Relaxed structures from a DFT study of AlBrCl adsorbed on Al-terminated Al3Ta(110)

They can include metastable forms and reference structures, such as a clean host or a free molecule. Learned potentials proposed many of the starting structures, and made any amorphous part.

A slab (Al67BrClTa18), relaxed in rev-vdW-DF2 with the first 48 atoms held:
87
Lattice="10.8783 0 0 -2.7196 12.8247 0 0 0 25" pbc="T T F"
Al 1.36 2.138 6
Al 4.079 2.138 6
Al 6.799 2.138 6
Al 9.518 2.138 6
Al -1.36 6.412 6
Al 1.36 6.412 6
Al 4.079 6.412 6
Al 6.799 6.412 6
Al -1.36 10.687 6
Al 1.36 10.687 6
Al 4.079 10.687 6
Al 6.799 10.687 6
Al 0 0 7.36
Ta 2.72 0 7.36
Al 5.439 0 7.36
Ta 8.159 0 7.36
Ta 0 4.275 7.36
Al 2.72 4.275 7.36
Ta 5.439 4.275 7.36
Al 8.159 4.275 7.36
Al 0 8.55 7.36
Ta 2.72 8.55 7.36
Al 5.439 8.55 7.36
Ta 8.159 8.55 7.36
Al 1.36 2.138 8.72
Al 4.079 2.138 8.72
Al 6.799 2.138 8.72
Al 9.518 2.138 8.72
Al -1.36 6.412 8.72
Al 1.36 6.412 8.72
Al 4.079 6.412 8.72
Al 6.799 6.412 8.72
Al -1.36 10.687 8.72
Al 1.36 10.687 8.72
Al 4.079 10.687 8.72
Al 6.799 10.687 8.72
Ta 0 0 10.079
Al 2.72 0 10.079
Ta 5.439 0 10.079
Al 8.159 0 10.079
Al 0 4.275 10.079
Ta 2.72 4.275 10.079
Al 5.439 4.275 10.079
Ta 8.159 4.275 10.079
Ta 0 8.55 10.079
Al 2.72 8.55 10.079
Ta 5.439 8.55 10.079
Al 8.159 8.55 10.079
Al 1.36 2.142 11.403
Al 4.079 2.137 11.415
Al 6.798 2.133 11.406
Al 9.518 2.131 11.41
Al -1.36 6.408 11.405
Al 1.36 6.419 11.408
Al 4.08 6.416 11.407
Al 6.799 6.413 11.415
Al -1.36 10.687 11.418
Al 1.36 10.686 11.413
Al 4.079 10.687 11.412
Al 6.798 10.688 11.413
Ta 8.15 0.001 12.789
Ta 0 4.275 12.815
Ta 5.439 4.275 12.783
Ta 2.728 8.55 12.787
Ta 8.158 8.553 12.783
Ta 0 12.821 12.783
Al 2.735 4.298 12.978
Al 8.144 4.251 12.977
Al 0.004 8.555 13.025
Al 5.447 8.557 13.006
Al 2.711 12.817 13.005
Al 8.155 12.821 13.026
Al 1.399 2.096 14.022
Al 6.769 2.123 14.035
Al 4.106 6.426 14.038
Al 9.481 6.456 14.026
Al 4.082 2.141 14.059
Al 9.469 2.086 14.095
Al 6.795 6.409 14.06
Al 1.406 6.462 14.088
Al -1.36 10.687 14.058
Al 1.361 10.682 14.057
Al 4.079 10.688 14.051
Al 6.798 10.693 14.057
Al -0.021 4.264 15.421
Cl 9.635 2.889 16.663
Br 1.235 5.659 16.869

A slab (Al67BrClTa18), relaxed in rev-vdW-DF2 with the first 48 atoms held:
87
Lattice="10.8783 0 0 -2.7196 12.8247 0 0 0 25" pbc="T T F"
Al 1.36 2.138 6
Al 4.079 2.138 6
Al 6.799 2.138 6
Al 9.518 2.138 6
Al -1.36 6.412 6
Al 1.36 6.412 6
Al 4.079 6.412 6
Al 6.799 6.412 6
Al -1.36 10.687 6
Al 1.36 10.687 6
Al 4.079 10.687 6
Al 6.799 10.687 6
Al 0 0 7.36
Ta 2.72 0 7.36
Al 5.439 0 7.36
Ta 8.159 0 7.36
Ta 0 4.275 7.36
Al 2.72 4.275 7.36
Ta 5.439 4.275 7.36
Al 8.159 4.275 7.36
Al 0 8.55 7.36
Ta 2.72 8.55 7.36
Al 5.439 8.55 7.36
Ta 8.159 8.55 7.36
Al 1.36 2.138 8.72
Al 4.079 2.138 8.72
Al 6.799 2.138 8.72
Al 9.518 2.138 8.72
Al -1.36 6.412 8.72
Al 1.36 6.412 8.72
Al 4.079 6.412 8.72
Al 6.799 6.412 8.72
Al -1.36 10.687 8.72
Al 1.36 10.687 8.72
Al 4.079 10.687 8.72
Al 6.799 10.687 8.72
Ta 0 0 10.079
Al 2.72 0 10.079
Ta 5.439 0 10.079
Al 8.159 0 10.079
Al 0 4.275 10.079
Ta 2.72 4.275 10.079
Al 5.439 4.275 10.079
Ta 8.159 4.275 10.079
Ta 0 8.55 10.079
Al 2.72 8.55 10.079
Ta 5.439 8.55 10.079
Al 8.159 8.55 10.079
Al 1.359 2.139 11.413
Al 4.079 2.137 11.418
Al 6.8 2.136 11.413
Al 9.518 2.137 11.412
Al 1.36 6.406 11.41
Al 4.079 6.417 11.403
Al 6.799 6.412 11.415
Al 9.518 6.408 11.405
Al -1.36 10.688 11.415
Al 1.36 10.683 11.406
Al 4.08 10.694 11.408
Al 6.8 10.691 11.407
Ta 2.719 0.004 12.783
Ta 8.166 0 12.788
Ta -0.009 4.276 12.789
Ta 5.439 4.271 12.783
Ta 2.72 8.549 12.815
Ta 8.159 8.55 12.783
Al 0.007 0.007 13.006
Al 5.443 0.005 13.025
Al 2.716 4.271 13.026
Al 8.15 4.267 13.004
Al -0.014 8.525 12.978
Al 5.455 8.573 12.978
Al 4.119 6.372 14.021
Al 9.488 6.398 14.035
Al 1.322 10.73 14.027
Al 6.825 10.7 14.038
Al 1.358 2.143 14.057
Al 4.079 2.137 14.058
Al 6.8 2.132 14.057
Al 9.518 2.138 14.051
Al 1.309 6.36 14.096
Al 6.801 6.416 14.059
Al -1.363 10.683 14.06
Al 4.125 10.736 14.087
Al 2.698 8.535 15.42
Cl 1.475 7.147 16.654
Br 3.953 9.921 16.875

A slab (Al67BrClTa18), relaxed in rev-vdW-DF2 with the first 48 atoms held:
87
Lattice="10.8783 0 0 -2.7196 12.8247 0 0 0 25" pbc="T T F"
Al 1.36 2.138 6
Al 4.079 2.138 6
Al 6.799 2.138 6
Al 9.518 2.138 6
Al -1.36 6.412 6
Al 1.36 6.412 6
Al 4.079 6.412 6
Al 6.799 6.412 6
Al -1.36 10.687 6
Al 1.36 10.687 6
Al 4.079 10.687 6
Al 6.799 10.687 6
Al 0 0 7.36
Ta 2.72 0 7.36
Al 5.439 0 7.36
Ta 8.159 0 7.36
Ta 0 4.275 7.36
Al 2.72 4.275 7.36
Ta 5.439 4.275 7.36
Al 8.159 4.275 7.36
Al 0 8.55 7.36
Ta 2.72 8.55 7.36
Al 5.439 8.55 7.36
Ta 8.159 8.55 7.36
Al 1.36 2.138 8.72
Al 4.079 2.138 8.72
Al 6.799 2.138 8.72
Al 9.518 2.138 8.72
Al -1.36 6.412 8.72
Al 1.36 6.412 8.72
Al 4.079 6.412 8.72
Al 6.799 6.412 8.72
Al -1.36 10.687 8.72
Al 1.36 10.687 8.72
Al 4.079 10.687 8.72
Al 6.799 10.687 8.72
Ta 0 0 10.079
Al 2.72 0 10.079
Ta 5.439 0 10.079
Al 8.159 0 10.079
Al 0 4.275 10.079
Ta 2.72 4.275 10.079
Al 5.439 4.275 10.079
Ta 8.159 4.275 10.079
Ta 0 8.55 10.079
Al 2.72 8.55 10.079
Ta 5.439 8.55 10.079
Al 8.159 8.55 10.079
Al 1.359 2.133 11.407
Al 4.079 2.131 11.409
Al 6.798 2.142 11.405
Al 9.518 2.136 11.415
Al -1.36 6.417 11.406
Al 1.36 6.413 11.415
Al 4.079 6.408 11.404
Al 6.798 6.419 11.409
Al -1.36 10.687 11.412
Al 1.359 10.688 11.413
Al 4.079 10.687 11.418
Al 6.799 10.686 11.413
Ta 2.71 0 12.787
Ta -0.001 4.274 12.783
Ta 5.438 4.275 12.815
Ta 8.166 8.548 12.789
Ta 2.718 8.553 12.783
Ta 5.439 12.821 12.783
Al 2.703 4.252 12.979
Al 8.173 4.298 12.976
Al 0.007 8.557 13.005
Al 5.442 8.554 13.027
Al 2.715 12.819 13.024
Al 8.15 12.817 13.005
Al 1.331 2.124 14.038
Al 6.835 2.093 14.026
Al -1.331 6.426 14.036
Al 4.039 6.453 14.023
Al 4.031 2.087 14.089
Al 9.521 2.141 14.059
Al 1.355 6.409 14.059
Al 6.847 6.462 14.091
Al -1.361 10.687 14.051
Al 1.357 10.693 14.057
Al 4.078 10.687 14.058
Al 6.799 10.682 14.057
Al 5.462 4.283 15.421
Cl 6.686 5.647 16.668
Br 4.199 2.884 16.863

A slab (Al67BrClTa18), relaxed in rev-vdW-DF2 with the first 48 atoms held:
87
Lattice="10.8783 0 0 -2.7196 12.8247 0 0 0 25" pbc="T T F"
Al 1.36 2.138 6
Al 4.079 2.138 6
Al 6.799 2.138 6
Al 9.518 2.138 6
Al -1.36 6.412 6
Al 1.36 6.412 6
Al 4.079 6.412 6
Al 6.799 6.412 6
Al -1.36 10.687 6
Al 1.36 10.687 6
Al 4.079 10.687 6
Al 6.799 10.687 6
Al 0 0 7.36
Ta 2.72 0 7.36
Al 5.439 0 7.36
Ta 8.159 0 7.36
Ta 0 4.275 7.36
Al 2.72 4.275 7.36
Ta 5.439 4.275 7.36
Al 8.159 4.275 7.36
Al 0 8.55 7.36
Ta 2.72 8.55 7.36
Al 5.439 8.55 7.36
Ta 8.159 8.55 7.36
Al 1.36 2.138 8.72
Al 4.079 2.138 8.72
Al 6.799 2.138 8.72
Al 9.518 2.138 8.72
Al -1.36 6.412 8.72
Al 1.36 6.412 8.72
Al 4.079 6.412 8.72
Al 6.799 6.412 8.72
Al -1.36 10.687 8.72
Al 1.36 10.687 8.72
Al 4.079 10.687 8.72
Al 6.799 10.687 8.72
Ta 0 0 10.079
Al 2.72 0 10.079
Ta 5.439 0 10.079
Al 8.159 0 10.079
Al 0 4.275 10.079
Ta 2.72 4.275 10.079
Al 5.439 4.275 10.079
Ta 8.159 4.275 10.079
Ta 0 8.55 10.079
Al 2.72 8.55 10.079
Ta 5.439 8.55 10.079
Al 8.159 8.55 10.079
Al 1.36 2.136 11.413
Al 4.079 2.138 11.412
Al 6.798 2.139 11.413
Al 9.518 2.137 11.418
Al -1.36 6.417 11.405
Al 1.359 6.411 11.415
Al 4.078 6.408 11.407
Al 6.799 6.406 11.408
Al -1.36 10.694 11.41
Al 1.36 10.691 11.406
Al 4.079 10.688 11.415
Al 6.799 10.683 11.404
Ta 2.727 -0.001 12.789
Ta 8.158 0.003 12.783
Ta 0 4.271 12.783
Ta 5.431 4.276 12.787
Ta 2.719 8.549 12.783
Ta 8.158 8.55 12.815
Al 0.003 0.003 13.026
Al 5.447 0.007 13.005
Al 2.712 4.268 13.006
Al 8.155 4.27 13.024
Al 5.423 8.527 12.978
Al 0.014 8.574 12.977
Al -1.323 6.369 14.026
Al 4.052 6.399 14.038
Al 1.389 10.701 14.036
Al 6.76 10.728 14.024
Al 1.36 2.132 14.057
Al 4.079 2.138 14.05
Al 6.798 2.143 14.057
Al 9.518 2.137 14.058
Al 1.362 6.416 14.06
Al 6.751 6.363 14.088
Al -1.311 10.738 14.093
Al 4.076 10.683 14.059
Al 8.181 8.559 15.421
Cl -1.474 9.926 16.667
Br 6.922 7.159 16.865

A slab (Al67BrClTa18), relaxed in rev-vdW-DF2 with the first 48 atoms held:
87
Lattice="10.8783 0 0 -2.7196 12.8247 0 0 0 25" pbc="T T F"
Al 1.36 2.138 6
Al 4.079 2.138 6
Al 6.799 2.138 6
Al 9.518 2.138 6
Al -1.36 6.412 6
Al 1.36 6.412 6
Al 4.079 6.412 6
Al 6.799 6.412 6
Al -1.36 10.687 6
Al 1.36 10.687 6
Al 4.079 10.687 6
Al 6.799 10.687 6
Al 0 0 7.36
Ta 2.72 0 7.36
Al 5.439 0 7.36
Ta 8.159 0 7.36
Ta 0 4.275 7.36
Al 2.72 4.275 7.36
Ta 5.439 4.275 7.36
Al 8.159 4.275 7.36
Al 0 8.55 7.36
Ta 2.72 8.55 7.36
Al 5.439 8.55 7.36
Ta 8.159 8.55 7.36
Al 1.36 2.138 8.72
Al 4.079 2.138 8.72
Al 6.799 2.138 8.72
Al 9.518 2.138 8.72
Al -1.36 6.412 8.72
Al 1.36 6.412 8.72
Al 4.079 6.412 8.72
Al 6.799 6.412 8.72
Al -1.36 10.687 8.72
Al 1.36 10.687 8.72
Al 4.079 10.687 8.72
Al 6.799 10.687 8.72
Ta 0 0 10.079
Al 2.72 0 10.079
Ta 5.439 0 10.079
Al 8.159 0 10.079
Al 0 4.275 10.079
Ta 2.72 4.275 10.079
Al 5.439 4.275 10.079
Ta 8.159 4.275 10.079
Ta 0 8.55 10.079
Al 2.72 8.55 10.079
Ta 5.439 8.55 10.079
Al 8.159 8.55 10.079
Al 1.36 2.133 11.406
Al 4.08 2.144 11.408
Al 6.8 2.141 11.407
Al 9.519 2.138 11.415
Al -1.361 6.413 11.413
Al 1.36 6.412 11.418
Al 4.08 6.411 11.413
Al 6.799 6.412 11.412
Al -1.36 10.68 11.411
Al 1.36 10.692 11.403
Al 4.08 10.686 11.414
Al 6.799 10.683 11.405
Ta 2.721 -0.001 12.815
Ta 8.16 0 12.783
Ta 0 4.278 12.783
Ta 5.448 4.275 12.788
Ta 2.72 8.546 12.783
Ta 8.151 8.551 12.789
Al 5.456 0.022 12.978
Al 2.724 4.28 13.025
Al 8.167 4.282 13.006
Al -0.003 8.546 13.026
Al 5.431 8.541 13.004
Al 8.145 12.799 12.977
Al 6.826 2.149 14.039
Al 1.324 2.18 14.028
Al 1.401 10.646 14.021
Al 6.769 10.672 14.034
Al 9.517 2.133 14.06
Al 4.126 2.186 14.083
Al -1.36 6.417 14.057
Al 1.36 6.412 14.058
Al 4.081 6.407 14.057
Al 6.8 6.413 14.051
Al -1.409 10.634 14.098
Al 4.083 10.69 14.059
Al -0.016 12.803 15.421
Cl -1.243 11.403 16.642
Br 3.951 1.351 16.889
